Relaxed structures from a DFT study of these cases:
- the reaction Hf* + CO(g) → Hf(CO)* at a top Hf atom (originally bonded to already come out onto the surface, 6.3 Å from its site, and has 6 F) on fluorinated monoclinic HfO2(-111), with 18.3 F per nm²
- the reaction Hf(CO)* + 4 F* → Hf vacancy + HfF4(CO)(g) at a top Hf atom (originally bonded to already come out onto the surface, 6.3 Å from its site, and has 6 F) on fluorinated monoclinic HfO2(-111), with 18.3 F per nm²
- the reaction Hf* + 4 F* → Hf vacancy + HfF4(g) at a top Hf atom (originally bonded to already come out onto the surface, 6.3 Å from its site, and has 6 F) on fluorinated monoclinic HfO2(-111), with 18.3 F per nm²
- the reaction Hf* + 4 F* + CO(g) → Hf vacancy + HfF4(CO)(g) at a top Hf atom (originally bonded to already come out onto the surface, 6.3 Å from its site, and has 6 F) on fluorinated monoclinic HfO2(-111), with 18.3 F per nm²
- a top Hf atom (originally bonded to already come out onto the surface, 6.3 Å from its site, and has 6 F) carrying 1 CO on fluorinated monoclinic HfO2(-111), with 18.3 F per nm²

They can include metastable forms and reference structures, such as a clean host or a free molecule. Learned potentials proposed many of the starting structures, and made any amorphous part.

A slab (CF48Hf36O49), relaxed in r2SCAN+rVV10 with the first 48 atoms held:
134
Lattice="11.8704 0 0 -4.9449 11.0328 0 0 0 30" pbc="T T F"
F 9.338 1.95 6.002
F 3.736 5.632 6
F -1.868 9.308 6
F 6.496 1.331 6.55
F 0.893 5.012 6.549
F 7.156 8.689 6.55
F 2.478 2.904 6.79
F 8.741 6.584 6.793
F 3.136 10.257 6.793
F -0.059 2.375 6.91
F 6.208 6.051 6.912
F 0.603 9.726 6.913
F 7.902 3.656 7.112
F 2.297 7.333 7.113
F -3.308 11.009 7.113
F 10.588 0.273 7.436
F 4.982 3.952 7.436
F -0.624 7.63 7.437
O 4.238 0.622 7.831
Hf 9.644 2.478 7.787
O -1.368 4.301 7.831
Hf 4.039 6.155 7.787
O 4.898 7.978 7.832
Hf -1.566 9.832 7.787
Hf 6.326 0.195 8.047
Hf 0.721 3.875 8.045
Hf 6.986 7.552 8.046
Hf 3.796 2.488 8.232
Hf -1.809 6.166 8.234
Hf 4.457 9.844 8.233
F 8.348 0.873 8.5
F 2.743 4.551 8.499
F -2.862 8.229 8.502
Hf 0.484 0.349 8.714
Hf 6.749 4.027 8.713
Hf 1.143 7.705 8.713
F 1.806 2.053 8.871
O 5.873 2.157 8.941
F 8.072 5.729 8.873
O 0.267 5.835 8.941
F 2.467 9.407 8.875
O 6.533 9.512 8.942
O -0.677 2.062 9.205
O 5.588 5.74 9.205
O -0.017 9.419 9.206
O 8.494 3.226 9.455
O 2.889 6.904 9.455
O -2.716 10.583 9.456
O 3.798 2.927 10.198
O -1.787 6.598 10.169
O 4.479 10.297 10.164
O 6.591 0.232 10.489
O 1.003 3.821 10.489
O 7.292 7.566 10.482
O 0.229 0.263 10.819
O 6.48 3.936 10.812
O 0.861 7.621 10.808
Hf 5.482 2 11.122
Hf -0.075 5.636 11.091
Hf 6.141 9.327 11.1
O -1.39 4.083 11.24
O 4.877 7.764 11.187
O 4.199 0.432 11.287
Hf -0.276 2.31 11.291
Hf 5.986 6.002 11.28
Hf 0.382 9.674 11.273
Hf 8.536 3.473 11.482
Hf 2.923 7.132 11.519
Hf -2.677 10.825 11.501
O 9.649 1.691 11.562
O 4.071 5.357 11.586
O -1.577 9.035 11.55
Hf 8.353 0.133 11.719
Hf -2.832 7.461 11.707
Hf 2.745 3.824 11.799
O 2.409 9.225 11.947
O 8.043 5.528 11.981
O 1.761 1.832 12.102
O 1.668 5.575 12.187
O 7.258 1.936 12.342
O -3.983 9.251 12.348
O 5.059 10.177 12.64
O 4.415 2.872 12.714
O -1.144 6.449 12.67
O 6.101 6.376 13.334
O 0.413 9.918 13.32
O -0.243 2.665 13.375
O 3.443 7.568 13.542
O 8.935 3.744 13.578
O -2.34 10.946 13.606
F 0.038 0.112 13.943
O -3.158 7.331 13.883
O 3.021 11.006 13.863
F 6.453 3.814 13.965
F 0.843 7.456 14.006
Hf 2.167 9.086 14.046
O 2.339 3.573 14.063
Hf 7.799 5.502 14.075
Hf 1.483 1.673 14.18
F 5.613 1.232 14.309
F 6.175 8.747 14.478
Hf -1.069 7.064 14.614
Hf -3.603 9.352 14.584
Hf 5.002 10.659 14.637
Hf 7.567 1.96 14.734
Hf 4.488 3.306 14.689
F 0.135 4.963 14.705
O 9.657 1.583 14.89
Hf -1.398 3.376 14.87
O 4.093 5.218 14.865
Hf 4.867 7.038 14.933
O -1.597 8.928 15
Hf -0.639 10.677 14.974
F 3.393 1.611 15.196
F -2.221 5.452 15.315
F 3.817 9.161 15.431
Hf 2.047 5.032 15.638
F 6.718 5.926 15.686
F 1.077 9.6 15.68
F 1.612 0.042 15.753
F 0.398 2.476 15.756
F 8.377 3.469 15.905
F 2.526 6.916 15.895
F 5.915 2.828 16.031
F 7.986 8.439 16.227
F 7.541 0.814 16.253
F -0.217 6.836 16.328
F 5.961 10.579 16.291
F 3.257 3.639 16.475
F 4.972 7.334 16.802
F -0.619 11.002 16.838
F 1.126 4.717 17.256
C -1.328 3.713 17.362
O -1.418 3.795 18.472

A slab (CF48Hf36O49), relaxed in r2SCAN+rVV10 with the first 48 atoms held:
134
Lattice="11.8704 0 0 -4.9449 11.0328 0 0 0 30" pbc="T T F"
F 9.338 1.95 6.002
F 3.736 5.632 6
F -1.868 9.308 6
F 6.496 1.331 6.55
F 0.893 5.012 6.549
F 7.156 8.689 6.55
F 2.478 2.904 6.79
F 8.741 6.584 6.793
F 3.136 10.257 6.793
F -0.059 2.375 6.91
F 6.208 6.051 6.912
F 0.603 9.726 6.913
F 7.902 3.656 7.112
F 2.297 7.333 7.113
F -3.308 11.009 7.113
F 10.588 0.273 7.436
F 4.982 3.952 7.436
F -0.624 7.63 7.437
O 4.238 0.622 7.831
Hf 9.644 2.478 7.787
O -1.368 4.301 7.831
Hf 4.039 6.155 7.787
O 4.898 7.978 7.832
Hf -1.566 9.832 7.787
Hf 6.326 0.195 8.047
Hf 0.721 3.875 8.045
Hf 6.986 7.552 8.046
Hf 3.796 2.488 8.232
Hf -1.809 6.166 8.234
Hf 4.457 9.844 8.233
F 8.348 0.873 8.5
F 2.743 4.551 8.499
F -2.862 8.229 8.502
Hf 0.484 0.349 8.714
Hf 6.749 4.027 8.713
Hf 1.143 7.705 8.713
F 1.806 2.053 8.871
O 5.873 2.157 8.941
F 8.072 5.729 8.873
O 0.267 5.835 8.941
F 2.467 9.407 8.875
O 6.533 9.512 8.942
O -0.677 2.062 9.205
O 5.588 5.74 9.205
O -0.017 9.419 9.206
O 8.494 3.226 9.455
O 2.889 6.904 9.455
O -2.716 10.583 9.456
O 3.809 2.872 10.178
O -1.809 6.589 10.176
O 4.464 10.238 10.204
O 6.628 0.196 10.539
O 0.997 3.876 10.471
O 7.24 7.591 10.513
O 0.209 0.248 10.822
O 6.475 3.909 10.812
O 0.861 7.59 10.809
Hf 5.521 1.957 11.089
Hf -0.137 5.665 11.117
O -1.393 4.092 11.239
Hf 6.134 9.343 11.163
O 4.232 0.408 11.303
Hf -0.295 2.308 11.262
Hf 5.959 5.988 11.29
O 4.855 7.765 11.329
Hf 0.375 9.647 11.303
O 9.623 1.694 11.41
Hf 8.542 3.482 11.504
O 3.99 5.333 11.477
Hf 2.912 7.119 11.489
O -1.597 9.041 11.482
Hf -2.678 10.816 11.51
Hf 2.732 3.781 11.698
Hf -2.86 7.492 11.735
Hf 8.398 0.123 11.789
O 7.983 5.553 11.94
O 1.762 1.849 11.998
O 2.42 9.136 12.005
O 7.26 1.921 12.386
O 1.589 5.546 12.36
O -3.966 9.289 12.388
O 4.478 2.885 12.644
O -1.173 6.556 12.677
O 5.071 10.226 12.76
O -0.229 2.583 13.338
O 5.902 6.084 13.341
O 0.315 9.689 13.361
O 2.685 0.074 13.578
O 9.04 3.961 13.555
O 3.214 7.209 13.602
O 2.825 10.844 13.833
O 2.425 3.605 13.857
O 8.574 7.281 13.854
F 0.095 0.129 14.048
O 9.377 1.58 14.029
F 6.511 3.653 14.03
Hf 7.715 5.455 14.047
Hf 1.517 1.724 14.098
Hf 2.091 8.969 14.088
F 5.451 1.087 14.217
F 0.741 7.27 14.286
F 6.171 8.385 14.26
F -0.21 4.936 14.532
Hf 7.453 1.737 14.631
Hf 4.493 3.25 14.576
Hf 2.007 5.541 14.626
Hf -1.324 6.912 14.714
Hf -3.822 9.235 14.79
Hf 4.953 10.824 14.769
Hf 10.434 3.137 14.889
O -1.729 8.836 14.979
Hf -0.802 10.579 15.005
O 4.029 5.082 15.077
Hf 4.837 6.959 15.076
F 3.944 9.07 15.237
F 3.289 1.827 15.382
F 9.303 5.48 15.523
F 0.63 2.603 15.664
F 6.572 5.784 15.695
F 1.049 9.604 15.7
F -3.052 10.846 15.825
F 8.473 3.066 15.861
F 2.705 7.086 15.877
F 10.565 1.368 16.039
F 5.864 2.574 15.985
F 6.365 9.989 15.989
F 8.201 0.48 16.07
F 1.604 4.81 16.328
F 8.015 8.048 16.27
F -0.49 6.761 16.44
F 4.383 0.067 16.813
F 5.133 7.454 16.87
C -1.022 3.969 17.231
O -0.833 4.22 18.303

A slab (CF48Hf36O49), relaxed in r2SCAN+rVV10 with the first 48 atoms held:
134
Lattice="11.8704 0 0 -4.9449 11.0328 0 0 0 30" pbc="T T F"
F 9.338 1.95 6.002
F 3.736 5.632 6
F -1.868 9.308 6
F 6.496 1.331 6.55
F 0.893 5.012 6.549
F 7.156 8.689 6.55
F 2.478 2.904 6.79
F 8.741 6.584 6.793
F 3.136 10.257 6.793
F -0.059 2.375 6.91
F 6.208 6.051 6.912
F 0.603 9.726 6.913
F 7.902 3.656 7.112
F 2.297 7.333 7.113
F -3.308 11.009 7.113
F 10.588 0.273 7.436
F 4.982 3.952 7.436
F -0.624 7.63 7.437
O 4.238 0.622 7.831
Hf 9.644 2.478 7.787
O -1.368 4.301 7.831
Hf 4.039 6.155 7.787
O 4.898 7.978 7.832
Hf -1.566 9.832 7.787
Hf 6.326 0.195 8.047
Hf 0.721 3.875 8.045
Hf 6.986 7.552 8.046
Hf 3.796 2.488 8.232
Hf -1.809 6.166 8.234
Hf 4.457 9.844 8.233
F 8.348 0.873 8.5
F 2.743 4.551 8.499
F -2.862 8.229 8.502
Hf 0.484 0.349 8.714
Hf 6.749 4.027 8.713
Hf 1.143 7.705 8.713
F 1.806 2.053 8.871
O 5.873 2.157 8.941
F 8.072 5.729 8.873
O 0.267 5.835 8.941
F 2.467 9.407 8.875
O 6.533 9.512 8.942
O -0.677 2.062 9.205
O 5.588 5.74 9.205
O -0.017 9.419 9.206
O 8.494 3.226 9.455
O 2.889 6.904 9.455
O -2.716 10.583 9.456
O 3.8 2.896 10.198
O -1.792 6.572 10.178
O 4.482 10.284 10.162
O 6.599 0.225 10.513
O 1.02 3.873 10.535
O 7.261 7.568 10.486
O 0.215 0.261 10.82
O 6.478 3.938 10.816
O 0.869 7.584 10.815
Hf -0.098 5.654 11.13
Hf 6.133 9.338 11.123
Hf 5.48 1.998 11.151
O 4.843 7.772 11.211
O 4.211 0.41 11.3
Hf -0.262 2.324 11.304
O -1.397 4.111 11.294
Hf 5.969 6.008 11.286
Hf 0.37 9.67 11.262
O 9.656 1.708 11.513
Hf 8.535 3.483 11.486
Hf 2.93 7.129 11.492
O -1.596 9.041 11.479
Hf -2.687 10.824 11.499
O 4.031 5.35 11.552
Hf 8.384 0.136 11.704
Hf -2.837 7.487 11.708
Hf 2.797 3.747 11.819
O 2.414 9.192 11.929
O 8.027 5.541 11.974
O 1.773 1.808 12.072
O -3.987 9.259 12.346
O 7.288 1.949 12.358
O 1.645 5.559 12.41
O 4.436 2.812 12.716
O -1.13 6.591 12.672
O 5.037 10.159 12.664
O -0.15 2.733 13.338
O 6.054 6.459 13.319
O 0.339 9.769 13.319
O 8.837 3.761 13.645
O 3.226 7.382 13.595
O -2.354 10.944 13.599
O 2.946 10.966 13.766
F 6.42 3.836 13.924
O -3.215 7.347 13.869
F 0.039 0.099 13.962
O 2.394 3.549 14.001
Hf 7.71 5.533 14.037
Hf 2.129 9.106 14.001
Hf 1.485 1.689 14.18
F 5.653 1.165 14.355
O 9.74 1.592 14.397
F -0.159 5.056 14.437
F 0.834 7.363 14.386
F 6.132 8.765 14.506
Hf 7.689 1.94 14.6
Hf 2.098 5.548 14.602
Hf -3.647 9.377 14.597
O 4.134 5.207 14.654
Hf -1.237 7.027 14.697
Hf 4.95 10.703 14.706
Hf 4.573 3.294 14.858
Hf -1.36 3.38 14.894
O -1.636 8.931 15.023
Hf -0.673 10.673 14.982
Hf 4.864 7.06 15.074
F 3.386 1.607 15.177
F 3.806 9.087 15.348
F 9.415 5.454 15.369
F 0.237 2.281 15.736
F 6.58 5.811 15.681
F 1.124 9.719 15.658
F 1.644 0.022 15.77
F 8.202 0.576 16.024
F 6.303 2.721 15.967
F 2.899 6.884 15.967
F 8.783 3.106 16.053
F 1.485 4.762 16.229
F 7.967 8.387 16.206
F 5.975 10.665 16.311
F -0.551 6.748 16.466
F 3.926 3.524 16.629
F -0.664 10.974 16.844
F 5.247 7.542 16.852
C -0.848 4.146 17.23
O -0.672 4.338 18.316

A slab (CF48Hf36O49), relaxed in r2SCAN+rVV10 with the first 48 atoms held:
134
Lattice="11.8704 0 0 -4.9449 11.0328 0 0 0 30" pbc="T T F"
F 9.338 1.95 6.002
F 3.736 5.632 6
F -1.868 9.308 6
F 6.496 1.331 6.55
F 0.893 5.012 6.549
F 7.156 8.689 6.55
F 2.478 2.904 6.79
F 8.741 6.584 6.793
F 3.136 10.257 6.793
F -0.059 2.375 6.91
F 6.208 6.051 6.912
F 0.603 9.726 6.913
F 7.902 3.656 7.112
F 2.297 7.333 7.113
F -3.308 11.009 7.113
F 10.588 0.273 7.436
F 4.982 3.952 7.436
F -0.624 7.63 7.437
O 4.238 0.622 7.831
Hf 9.644 2.478 7.787
O -1.368 4.301 7.831
Hf 4.039 6.155 7.787
O 4.898 7.978 7.832
Hf -1.566 9.832 7.787
Hf 6.326 0.195 8.047
Hf 0.721 3.875 8.045
Hf 6.986 7.552 8.046
Hf 3.796 2.488 8.232
Hf -1.809 6.166 8.234
Hf 4.457 9.844 8.233
F 8.348 0.873 8.5
F 2.743 4.551 8.499
F -2.862 8.229 8.502
Hf 0.484 0.349 8.714
Hf 6.749 4.027 8.713
Hf 1.143 7.705 8.713
F 1.806 2.053 8.871
O 5.873 2.157 8.941
F 8.072 5.729 8.873
O 0.267 5.835 8.941
F 2.467 9.407 8.875
O 6.533 9.512 8.942
O -0.677 2.062 9.205
O 5.588 5.74 9.205
O -0.017 9.419 9.206
O 8.494 3.226 9.455
O 2.889 6.904 9.455
O -2.716 10.583 9.456
O 3.8 2.942 10.187
O -1.801 6.587 10.157
O 4.479 10.285 10.168
O 6.591 0.237 10.489
O 0.994 3.819 10.47
O 7.282 7.549 10.476
O 0.227 0.254 10.824
O 6.481 3.931 10.817
O 0.862 7.626 10.802
Hf 5.475 1.998 11.115
Hf -0.065 5.642 11.063
Hf 6.147 9.32 11.103
O 4.189 0.436 11.242
O 4.888 7.759 11.202
Hf -0.28 2.303 11.296
O -1.377 4.092 11.277
Hf 5.985 5.986 11.309
Hf 0.372 9.679 11.288
Hf 8.547 3.489 11.493
Hf 2.929 7.146 11.523
O -1.585 9.04 11.548
Hf -2.674 10.822 11.499
O 9.64 1.693 11.557
O 4.069 5.352 11.587
Hf 8.355 0.121 11.71
Hf -2.861 7.454 11.697
Hf 2.738 3.817 11.761
O 2.4 9.235 11.946
O 8.039 5.51 12.03
O 1.754 1.84 12.083
O 1.68 5.577 12.162
O 7.245 1.938 12.347
O -3.974 9.22 12.36
O -1.161 6.553 12.575
O 5.085 10.197 12.639
O 4.364 2.841 12.702
O 0.432 10.024 13.333
O -0.239 2.574 13.398
O 6.071 6.292 13.376
O 3.467 7.613 13.523
O 8.958 3.701 13.609
O -2.296 10.978 13.597
O -3.159 7.246 13.902
F 0.838 7.506 13.858
O 3.031 11.012 13.854
F 6.37 3.761 13.984
F -4.829 11.03 13.997
O 2.241 3.573 14.127
F 0.008 5.037 14.136
Hf 2.167 9.113 14.061
Hf 1.497 1.624 14.175
Hf 7.768 5.412 14.172
F 5.554 1.333 14.461
Hf -1.07 6.981 14.491
F 6.168 8.697 14.491
Hf 7.607 1.999 14.588
Hf -3.584 9.25 14.614
Hf 5.033 10.664 14.636
Hf 4.37 3.338 14.676
O 9.613 1.579 14.891
Hf -1.269 3.329 14.949
O 3.904 5.23 14.87
Hf 4.815 7.007 14.97
O -1.534 8.853 14.953
Hf -0.675 10.682 15.022
F 3.289 1.698 15.358
Hf 1.785 5.23 15.447
F -2.151 5.418 15.372
F 3.812 9.224 15.439
F 0.246 1.943 15.729
F 6.629 5.921 15.724
F 1.054 9.577 15.689
F 8.063 3.649 15.793
F 2.566 7.054 15.812
F -3.108 10.845 15.809
F 0.183 6.607 16.062
F 7.404 1.053 16.232
F 8.005 8.305 16.233
F 5.436 3.139 16.256
F 0.116 4.208 16.293
F 5.984 10.545 16.297
F 4.956 7.405 16.816
F 2.558 4.229 16.852
F -0.589 10.993 16.883
C 10.015 2.791 17.347
O 9.796 2.473 18.396

A slab (CF48Hf36O49), relaxed in r2SCAN+rVV10 with the first 48 atoms held:
134
Lattice="11.8704 0 0 -4.9449 11.0328 0 0 0 30" pbc="T T F"
F 9.338 1.95 6.002
F 3.736 5.632 6
F -1.868 9.308 6
F 6.496 1.331 6.55
F 0.893 5.012 6.549
F 7.156 8.689 6.55
F 2.478 2.904 6.79
F 8.741 6.584 6.793
F 3.136 10.257 6.793
F -0.059 2.375 6.91
F 6.208 6.051 6.912
F 0.603 9.726 6.913
F 7.902 3.656 7.112
F 2.297 7.333 7.113
F -3.308 11.009 7.113
F 10.588 0.273 7.436
F 4.982 3.952 7.436
F -0.624 7.63 7.437
O 4.238 0.622 7.831
Hf 9.644 2.478 7.787
O -1.368 4.301 7.831
Hf 4.039 6.155 7.787
O 4.898 7.978 7.832
Hf -1.566 9.832 7.787
Hf 6.326 0.195 8.047
Hf 0.721 3.875 8.045
Hf 6.986 7.552 8.046
Hf 3.796 2.488 8.232
Hf -1.809 6.166 8.234
Hf 4.457 9.844 8.233
F 8.348 0.873 8.5
F 2.743 4.551 8.499
F -2.862 8.229 8.502
Hf 0.484 0.349 8.714
Hf 6.749 4.027 8.713
Hf 1.143 7.705 8.713
F 1.806 2.053 8.871
O 5.873 2.157 8.941
F 8.072 5.729 8.873
O 0.267 5.835 8.941
F 2.467 9.407 8.875
O 6.533 9.512 8.942
O -0.677 2.062 9.205
O 5.588 5.74 9.205
O -0.017 9.419 9.206
O 8.494 3.226 9.455
O 2.889 6.904 9.455
O -2.716 10.583 9.456
O 3.781 2.906 10.193
O -1.788 6.57 10.171
O 4.478 10.297 10.16
O 6.579 0.206 10.471
O 1.006 3.851 10.527
O 7.276 7.559 10.468
O 0.217 0.26 10.799
O 6.48 3.941 10.816
O 0.871 7.612 10.821
Hf 5.458 2.003 11.115
Hf -0.069 5.647 11.117
Hf 6.149 9.317 11.069
Hf -0.284 2.302 11.249
O 4.874 7.775 11.189
O 4.196 0.417 11.292
O -1.371 4.082 11.324
Hf 5.97 5.988 11.294
Hf 0.374 9.672 11.307
Hf 8.539 3.5 11.522
O 4.03 5.358 11.532
Hf 2.929 7.145 11.519
Hf -2.671 10.828 11.483
O 9.648 1.694 11.584
O -1.582 9.037 11.553
Hf 8.336 0.121 11.694
Hf -2.857 7.452 11.7
Hf 2.772 3.799 11.834
O 8.028 5.544 12
O 2.409 9.243 11.974
O 1.752 1.804 12.068
O 7.222 1.903 12.281
O 1.668 5.593 12.323
O -3.983 9.266 12.314
O -1.186 6.536 12.623
O 5.115 10.217 12.61
O 4.458 2.865 12.709
O 5.961 6.244 13.337
F -0.228 2.477 13.362
O 0.453 9.988 13.377
O 3.449 7.573 13.509
O 8.692 3.658 13.612
O -2.316 10.898 13.638
O 8.043 0.004 13.882
O -3.242 7.335 13.86
O 2.28 3.591 13.973
F 0.812 7.448 13.964
Hf 7.649 5.379 14.113
Hf 2.197 9.093 14.098
Hf 1.489 1.626 14.166
O 0.203 0.016 14.324
F -0.098 4.97 14.278
F 6.159 8.687 14.442
Hf 7.68 2.094 14.453
Hf -3.523 9.313 14.455
Hf 5.161 10.68 14.543
F 5.677 1.29 14.622
O 6.436 3.766 14.594
Hf -1.209 6.826 14.589
F 9.755 1.597 14.793
Hf 4.483 3.386 14.782
O 3.893 5.276 14.936
Hf 1.776 5.486 14.936
Hf 4.815 7.052 15.028
O -1.534 8.787 15.031
F 3.357 1.632 15.137
Hf -0.617 10.637 15.077
F 9.337 5.54 15.442
F 3.941 9.237 15.388
F 6.7 6.25 15.703
F 2.548 7.243 15.728
F 1.134 9.614 15.741
F -2.705 10.787 16.04
F 0.796 1.818 16.1
F 0.115 6.509 16.089
F 7.702 1.856 16.334
F 7.611 9.099 16.342
F 1.746 4.438 16.493
F 5.718 10.767 16.581
F 4.652 3.14 16.661
F 4.553 0.097 16.908
F 4.883 7.42 16.891
Hf 0.643 0.059 17.433
C 2.504 1.412 18.371
F -0.253 1.227 18.606
F -3.685 9.966 18.803
O 3.222 2.032 18.959

A slab (CF48Hf36O49), relaxed in r2SCAN+rVV10 with the first 48 atoms held:
134
Lattice="11.8704 0 0 -4.9449 11.0328 0 0 0 30" pbc="T T F"
F 9.338 1.95 6.002
F 3.736 5.632 6
F -1.868 9.308 6
F 6.496 1.331 6.55
F 0.893 5.012 6.549
F 7.156 8.689 6.55
F 2.478 2.904 6.79
F 8.741 6.584 6.793
F 3.136 10.257 6.793
F -0.059 2.375 6.91
F 6.208 6.051 6.912
F 0.603 9.726 6.913
F 7.902 3.656 7.112
F 2.297 7.333 7.113
F -3.308 11.009 7.113
F 10.588 0.273 7.436
F 4.982 3.952 7.436
F -0.624 7.63 7.437
O 4.238 0.622 7.831
Hf 9.644 2.478 7.787
O -1.368 4.301 7.831
Hf 4.039 6.155 7.787
O 4.898 7.978 7.832
Hf -1.566 9.832 7.787
Hf 6.326 0.195 8.047
Hf 0.721 3.875 8.045
Hf 6.986 7.552 8.046
Hf 3.796 2.488 8.232
Hf -1.809 6.166 8.234
Hf 4.457 9.844 8.233
F 8.348 0.873 8.5
F 2.743 4.551 8.499
F -2.862 8.229 8.502
Hf 0.484 0.349 8.714
Hf 6.749 4.027 8.713
Hf 1.143 7.705 8.713
F 1.806 2.053 8.871
O 5.873 2.157 8.941
F 8.072 5.729 8.873
O 0.267 5.835 8.941
F 2.467 9.407 8.875
O 6.533 9.512 8.942
O -0.677 2.062 9.205
O 5.588 5.74 9.205
O -0.017 9.419 9.206
O 8.494 3.226 9.455
O 2.889 6.904 9.455
O -2.716 10.583 9.456
O 3.779 2.901 10.198
O -1.787 6.589 10.158
O 4.479 10.296 10.165
O 6.582 0.203 10.479
O 0.998 3.802 10.51
O 7.284 7.559 10.465
O 0.235 0.275 10.802
O 6.485 3.938 10.813
O 0.86 7.634 10.807
Hf 5.466 2.005 11.115
Hf -0.063 5.632 11.092
Hf 6.14 9.31 11.059
O 4.886 7.764 11.182
O 4.184 0.427 11.297
Hf -0.279 2.298 11.261
O -1.379 4.077 11.293
Hf 5.973 5.982 11.298
Hf 0.378 9.669 11.293
Hf 8.544 3.494 11.518
Hf 2.925 7.136 11.517
Hf -2.674 10.866 11.501
O 9.648 1.682 11.594
O 4.06 5.35 11.561
O -1.591 9.062 11.596
Hf 8.337 0.112 11.709
Hf -2.846 7.448 11.677
Hf 2.776 3.807 11.847
O 8.02 5.54 12.005
O 2.42 9.231 11.981
O 1.736 1.816 12.192
O 1.681 5.595 12.152
O 7.229 1.902 12.292
O -3.992 9.28 12.298
O -1.193 6.51 12.598
O 5.123 10.178 12.629
O 4.5 2.855 12.706
O 0.492 10.05 13.331
F -0.278 2.576 13.355
O 5.952 6.236 13.368
O 3.487 7.58 13.512
O 8.73 3.655 13.614
O -3.233 7.328 13.829
O -2.357 10.887 13.753
O 8.066 0.013 13.887
F 0.749 7.593 13.931
O 2.409 3.674 13.98
Hf 7.682 5.382 14.117
Hf 2.194 9.072 14.098
F 0.082 5.103 14.227
O 0.181 0.076 14.318
Hf 1.368 1.767 14.314
Hf -3.53 9.298 14.358
Hf 7.723 2.098 14.454
O 6.475 3.77 14.587
Hf -1.136 6.845 14.551
F 6.217 8.706 14.587
Hf 5.165 10.654 14.558
F 5.699 1.3 14.676
Hf 4.529 3.355 14.767
F 9.784 1.576 14.857
O -1.542 8.807 14.95
Hf 4.778 6.984 15.016
Hf -0.619 10.664 14.963
F 3.342 1.62 15.105
O 3.908 5.214 15.195
F -2.475 5.552 15.407
F 3.895 9.22 15.395
Hf 1.762 5.168 15.456
F 0.771 3.142 15.695
F 6.728 6.248 15.714
F 2.459 7.14 15.691
F 1.138 9.743 15.738
F 0.084 6.407 16.168
F 7.723 1.886 16.345
F 1.393 0.866 16.444
F -3.878 9.237 16.383
F 4.723 2.974 16.627
F 5.74 10.618 16.602
F -1.102 10.731 16.812
F 4.933 7.521 16.865
F 2.051 4.701 17.241
Hf -4.421 10.74 17.795
F -0.335 0.956 18.904
C 6.097 8.95 18.905
F -3.168 10.025 19.003
O 5.561 8.22 19.559

A slab (CF48Hf36O49), relaxed in r2SCAN+rVV10 with the first 48 atoms held:
134
Lattice="11.8704 0 0 -4.9449 11.0328 0 0 0 30" pbc="T T F"
F 9.338 1.95 6.002
F 3.736 5.632 6
F -1.868 9.308 6
F 6.496 1.331 6.55
F 0.893 5.012 6.549
F 7.156 8.689 6.55
F 2.478 2.904 6.79
F 8.741 6.584 6.793
F 3.136 10.257 6.793
F -0.059 2.375 6.91
F 6.208 6.051 6.912
F 0.603 9.726 6.913
F 7.902 3.656 7.112
F 2.297 7.333 7.113
F -3.308 11.009 7.113
F 10.588 0.273 7.436
F 4.982 3.952 7.436
F -0.624 7.63 7.437
O 4.238 0.622 7.831
Hf 9.644 2.478 7.787
O -1.368 4.301 7.831
Hf 4.039 6.155 7.787
O 4.898 7.978 7.832
Hf -1.566 9.832 7.787
Hf 6.326 0.195 8.047
Hf 0.721 3.875 8.045
Hf 6.986 7.552 8.046
Hf 3.796 2.488 8.232
Hf -1.809 6.166 8.234
Hf 4.457 9.844 8.233
F 8.348 0.873 8.5
F 2.743 4.551 8.499
F -2.862 8.229 8.502
Hf 0.484 0.349 8.714
Hf 6.749 4.027 8.713
Hf 1.143 7.705 8.713
F 1.806 2.053 8.871
O 5.873 2.157 8.941
F 8.072 5.729 8.873
O 0.267 5.835 8.941
F 2.467 9.407 8.875
O 6.533 9.512 8.942
O -0.677 2.062 9.205
O 5.588 5.74 9.205
O -0.017 9.419 9.206
O 8.494 3.226 9.455
O 2.889 6.904 9.455
O -2.716 10.583 9.456
O 3.786 2.906 10.204
O -1.781 6.597 10.163
O 4.483 10.299 10.158
O 6.587 0.222 10.491
O 1.012 3.842 10.52
O 7.276 7.551 10.458
O 0.221 0.271 10.792
O 6.478 3.934 10.824
O 0.871 7.62 10.815
Hf 5.461 2.007 11.139
Hf -0.067 5.647 11.106
Hf 6.148 9.309 11.058
Hf -0.284 2.307 11.233
O 4.877 7.761 11.176
O 4.194 0.419 11.297
O -1.384 4.093 11.267
Hf 5.976 5.99 11.302
Hf 0.385 9.672 11.302
Hf 8.538 3.507 11.517
Hf 2.931 7.143 11.524
Hf -2.674 10.841 11.482
O 9.65 1.694 11.592
O 4.048 5.347 11.568
O -1.57 9.056 11.597
Hf 8.347 0.122 11.702
Hf -2.856 7.456 11.692
Hf 2.769 3.802 11.842
O 8.026 5.552 11.999
O 2.425 9.231 11.969
O 1.75 1.805 12.098
O 7.215 1.908 12.348
O 1.67 5.596 12.284
O -3.974 9.277 12.261
O -1.179 6.531 12.613
O 5.118 10.152 12.617
O 4.437 2.817 12.749
F -0.206 2.657 13.283
O 5.99 6.298 13.356
O 0.511 10.035 13.355
O 3.47 7.575 13.52
O 8.684 3.668 13.573
O 8.095 0.024 13.834
O -3.241 7.345 13.845
O -2.319 10.94 13.756
O 2.303 3.637 13.998
F 0.838 7.49 13.953
Hf 7.665 5.379 14.13
Hf 2.234 9.117 14.099
O 0.188 0.071 14.174
Hf 1.41 1.701 14.185
F -0.057 5.008 14.299
Hf -3.519 9.333 14.416
Hf 7.682 2.137 14.496
O 6.396 3.757 14.545
Hf 5.183 10.689 14.541
F 9.886 1.708 14.648
Hf -1.183 6.864 14.568
F 6.244 8.748 14.653
F 5.687 1.317 14.799
Hf 4.434 3.369 14.816
O -1.501 8.822 14.943
O 3.91 5.279 15.008
Hf 1.783 5.5 15.032
Hf 4.831 7.049 15.04
Hf -0.605 10.65 15.016
F 3.213 1.632 15.303
F -2.501 5.603 15.421
F 3.976 9.242 15.389
F 6.714 6.225 15.726
F 2.555 7.281 15.746
F 1.172 9.727 15.738
F 0.316 2.183 15.813
F 8.534 3.288 16.106
F 0.143 6.55 16.091
F 8.183 0.985 16.163
F -3.732 9.672 16.278
F 10.598 0.153 16.518
F 1.801 4.449 16.579
F 4.765 3.098 16.671
Hf 10.091 2.171 16.924
F 4.9 7.418 16.902
F -0.927 10.781 16.875
F -1.054 3.881 17.282
C 0.18 1.665 18.431
F 9.271 1.85 18.573
O 1.08 1.536 19.082
